Relaxed point defects in FeMnSiO4 (Pnma)

Each is one defect in a periodic cell, named by the atoms that it adds and removes. Nearby atoms may have rearranged, and its site needn't be the most stable one. Unless it was free, the lattice is the bulk crystal's, which may come from another functional.

One O vacancy (Fe16Mn16O63Si16), relaxed in r2SCAN+U:
111
Lattice="0 6.1537 -9.7228 0 0 19.4455 10.6415 -12.3074 9.7228" pbc="T T T"
Si 0.999 4.634 -7.638
O 0.941 4.648 -6.008
O 1.721 3.309 -3.465
Si 0.993 4.613 -2.792
Mn 2.345 1.524 -2.48
O 0.518 1.519 -1.396
O 6.283 -1.542 -1.265
O 0.949 4.605 -1.162
O 3.597 0.23 -1.025
Mn 2.984 -1.543 -0.042
Fe 0.006 0.004 -0.001
Fe 0.012 3.073 0.008
Si 6.336 -1.536 0.363
O 4.823 -1.549 1.04
O 7.07 -2.832 1.05
O 1.718 -0.205 1.422
O 1.723 3.303 1.429
Si 1.02 4.632 2.079
Fe 5.33 -3.073 2.434
Fe 5.309 0.005 2.428
Mn 2.227 1.546 2.476
O 8.955 -5.886 3.463
O 6.284 -1.537 3.586
O 0.996 4.669 3.701
O 5.85 -4.607 3.822
O 3.615 -3.307 3.832
O 3.57 0.241 3.834
Si 4.342 -4.607 4.508
Mn 2.983 -1.545 4.829
Fe 0.039 0.084 4.841
Fe 0.078 2.993 4.815
Fe 10.633 -9.221 4.864
Mn 7.699 -4.629 4.894
Fe 0.004 6.141 4.851
Si 6.329 -1.543 5.216
O 7.037 -6.391 5.893
O 7.052 -2.849 5.885
O 4.821 -1.542 5.902
O 4.381 -4.617 6.137
O 10.135 -7.681 6.235
O 1.645 3.26 6.21
O 1.724 -0.239 6.254
Si 0.972 4.589 6.919
Mn 8.311 -7.694 7.33
Fe 5.327 -6.157 7.302
Fe 5.328 -3.083 7.298
Mn 2.348 1.523 7.262
O 8.937 -9.468 8.331
O 0.511 1.518 8.336
O 8.915 -5.931 8.352
O 6.275 -1.542 8.451
O 0.945 4.582 8.549
O 5.823 -4.619 8.695
O 3.596 -3.318 8.692
O 3.618 0.235 8.688
Si 4.312 -4.619 9.381
Mn 2.987 -1.54 9.671
Fe 0.005 -0.003 9.727
Fe 0.001 3.075 9.724
Mn 7.662 -4.616 9.775
Si 6.325 -1.542 10.08
O 7.043 -6.384 10.769
O 7.043 -2.843 10.762
O 4.816 -1.537 10.762
O 9.749 -10.753 10.909
O 4.355 -4.617 11.009
O 10.151 -7.668 11.12
O 1.752 -0.236 11.1
O 1.735 3.339 11.132
Fe 5.305 -3.082 12.149
Mn 2.35 1.545 12.11
Mn 8.327 -7.706 12.21
Si 9.839 -10.78 12.561
O 9.098 -9.445 13.244
O 8.924 -5.909 13.182
O 0.514 1.554 13.193
O 6.263 -1.54 13.311
O 5.81 -4.612 13.549
O 3.619 0.248 13.547
O 3.561 -3.321 13.562
Si 4.304 -4.616 14.235
Mn 2.985 -1.513 14.529
Mn 7.662 -4.617 14.622
Si 6.318 -1.542 14.94
O 7.047 -6.391 15.616
O 7.043 -2.844 15.615
O 4.81 -1.547 15.63
O 9.677 -10.833 15.756
O 10.118 -7.684 15.949
O 4.367 -4.618 15.864
O 1.746 -0.281 15.988
Fe 5.337 -6.153 17.016
Fe 5.334 -3.079 17.019
Mn 8.309 -7.701 17.053
Si 9.639 -10.792 17.38
O 8.927 -9.478 18.044
O 8.922 -5.92 18.055
O 5.846 -4.607 18.414
O 3.6 -3.319 18.409
Si 4.335 -4.614 19.091
Mn 7.69 -4.614 19.519
O 7.049 -6.393 20.481
O 9.702 -10.756 20.604
O 4.381 -4.611 20.72
O 10.138 -7.682 20.833
Mn 8.308 -7.667 21.928
Fe 5.329 -6.151 21.875
Si 9.647 -10.757 22.232
O 8.92 -9.456 22.908
O 9.696 -10.771 25.464
Si 9.648 -10.775 27.093
